Relaxed surfaces of CaNiAs (I41md)

Miller indices refer to the conventional cell with roughly a = 4.1 Å, c = 13.9 Å. A slab's termination, or an adsorbate's site, needn't be the most stable one. Unless it was free, the lattice is the bulk crystal's, which may come from another functional.

A (112) slab (10 As, 10 Ca and 10 Ni atoms), relaxed in r2SCAN with the first 6 atoms held:
30
Lattice="5.746 0 0 0 7.4771 0 0 0 26.5198" pbc="T T F"
Ni 0 3.085 12.815
Ni 4.31 6.823 12.815
Ca 1.437 0.431 13.266
Ca 2.873 4.17 13.266
As 4.31 1.484 13.705
As 0 5.223 13.705
Ni 4.471 1.519 7.72
Ni 5.585 5.257 7.72
Ca 1.349 2.677 8.037
Ca 2.96 6.415 8.037
As 4.118 3.651 8.279
As 0.192 7.389 8.279
Ni 1.474 0.46 10.141
Ni 2.836 4.199 10.141
Ca 4.317 1.519 10.591
Ca 5.738 5.258 10.591
As 1.445 2.581 11.074
As 2.864 6.32 11.074
Ni 2.878 1.984 15.476
Ni 1.432 5.722 15.476
Ca 5.734 3.063 15.899
Ca 4.321 6.802 15.899
As 1.461 0.38 16.385
As 2.849 4.119 16.385
Ni 5.726 0.869 18.129
Ni 4.329 4.608 18.129
Ca 2.87 1.952 18.587
Ca 1.44 5.691 18.587
As 5.745 2.996 18.914
As 4.31 6.734 18.914

A (110) slab (20 As, 20 Ca and 20 Ni atoms), relaxed in r2SCAN:
60
Lattice="5.746 0 0 0 13.8063 0 0 0 29.3851" pbc="T T F"
As 1.335 4.582 7.515
Ca 4.282 3.572 7.587
Ni 1.633 2.385 7.703
As 3.09 1.11 8.862
Ni 5.723 5.774 8.937
Ca 2.832 6.888 8.946
Ca 0.119 0.064 9.024
As 5.685 8.03 9.017
Ni 2.733 12.722 9.14
Ni 4.389 2.298 10.373
Ca 1.468 3.44 10.383
As 4.328 4.619 10.407
Ni 1.4 9.136 10.364
Ca 4.261 10.332 10.36
As 1.377 11.419 10.353
As 0.026 1.131 11.843
Ni 2.878 5.731 11.836
As 2.883 8.041 11.808
Ni 5.745 12.604 11.783
Ca 2.901 13.801 11.807
Ca 0.011 6.895 11.85
Ni 4.303 9.175 13.249
As 4.291 11.483 13.237
Ni 1.457 2.277 13.267
Ca 4.326 3.443 13.259
As 1.447 4.586 13.266
Ca 1.417 10.341 13.254
As 2.888 1.131 14.689
Ni 0.005 5.72 14.708
Ca 2.872 6.892 14.702
As 5.731 8.034 14.696
Ni 2.868 12.623 14.677
Ca 0.001 13.795 14.683
Ni 4.316 2.272 16.136
Ca 1.456 3.437 16.131
As 4.328 4.58 16.148
Ni 1.416 9.181 16.118
Ca 4.293 10.346 16.126
As 1.426 11.489 16.119
As 2.847 8.034 17.542
Ni 5.741 12.634 17.549
Ca 2.862 13.799 17.535
As 5.736 1.138 17.577
Ni 2.875 5.701 17.602
Ca 5.718 6.898 17.578
Ni 1.473 2.232 19.021
Ca 4.358 3.429 19.025
As 1.496 4.515 19.032
Ni 4.23 9.202 19.012
Ca 1.405 10.344 19.002
As 4.291 11.523 18.978
Ni 0.14 5.819 20.245
As 2.934 1.127 20.368
Ca 2.754 6.967 20.361
Ni 2.896 12.677 20.448
Ca 0.041 13.791 20.439
As 5.529 8.013 20.523
Ni 1.24 9.288 21.682
Ca 4.338 10.475 21.798
As 1.538 11.485 21.87

A (101) slab (8 As, 8 Ca and 8 Ni atoms), relaxed in r2SCAN with the first 10 atoms held:
24
Lattice="4.0631 0 0 -2.0315 7.1959 0 0 0 29.6366" pbc="T T F"
Ni 0 4.352 12.05
As 0 6.574 12.704
Ni 0 0.468 13.025
As 0 2.689 13.679
Ca 2.032 4.906 14.331
Ca 2.032 1.021 15.306
Ni 0 3.205 15.948
As 0 5.427 16.602
Ni 2.032 6.516 16.923
As 0 1.542 17.577
Ca 2.032 3.486 7.727
Ni 0 5.56 8.397
As 2.032 0.623 8.569
Ni 0 1.652 8.965
As 0 3.806 9.82
Ca 2.032 6.134 10.408
Ca 2.032 2.127 11.377
Ca 2.032 3.775 18.273
Ca 0 7.006 19.215
Ni 0 2.06 19.838
As 0 4.243 20.644
Ni 2.032 5.321 20.898
As 0 0.345 21.387
Ca 2.032 2.407 21.932

A (103) slab (10 As, 10 Ca and 10 Ni atoms), relaxed in r2SCAN with the first 12 atoms held:
30
Lattice="4.0631 0 0 -2.0315 9.2086 0 0 0 29.5041" pbc="T T F"
As 0 3.344 12.089
Ca 0 6.421 12.095
Ni 2.032 4.196 12.84
Ca 2.032 1.145 12.857
Ni 2.032 8.128 13.602
As 2.032 5.932 14.373
As 0 0.655 15.135
Ca 0 3.732 15.141
Ni 2.032 1.507 15.886
Ca 0 7.664 15.902
Ni 2.032 5.439 16.648
As 2.032 3.243 17.419
Ni 0 4.303 7.789
As 0 2.16 8.37
As 0 6.187 9.005
Ca 0 9.199 9.021
Ni 2.032 6.96 9.741
Ca 2.032 3.917 9.788
Ni 0 1.603 10.559
As 2.032 8.63 11.333
As 2.032 7.198 18.145
Ca 0 1.05 18.192
Ca 0 5.015 18.904
Ni 0 8.05 18.966
Ni 2.032 2.828 19.73
As 2.032 0.577 20.534
Ca 2.032 7.602 21.087
As 2.032 4.558 21.324
Ca 0 2.355 21.747
Ni 0 5.277 21.774
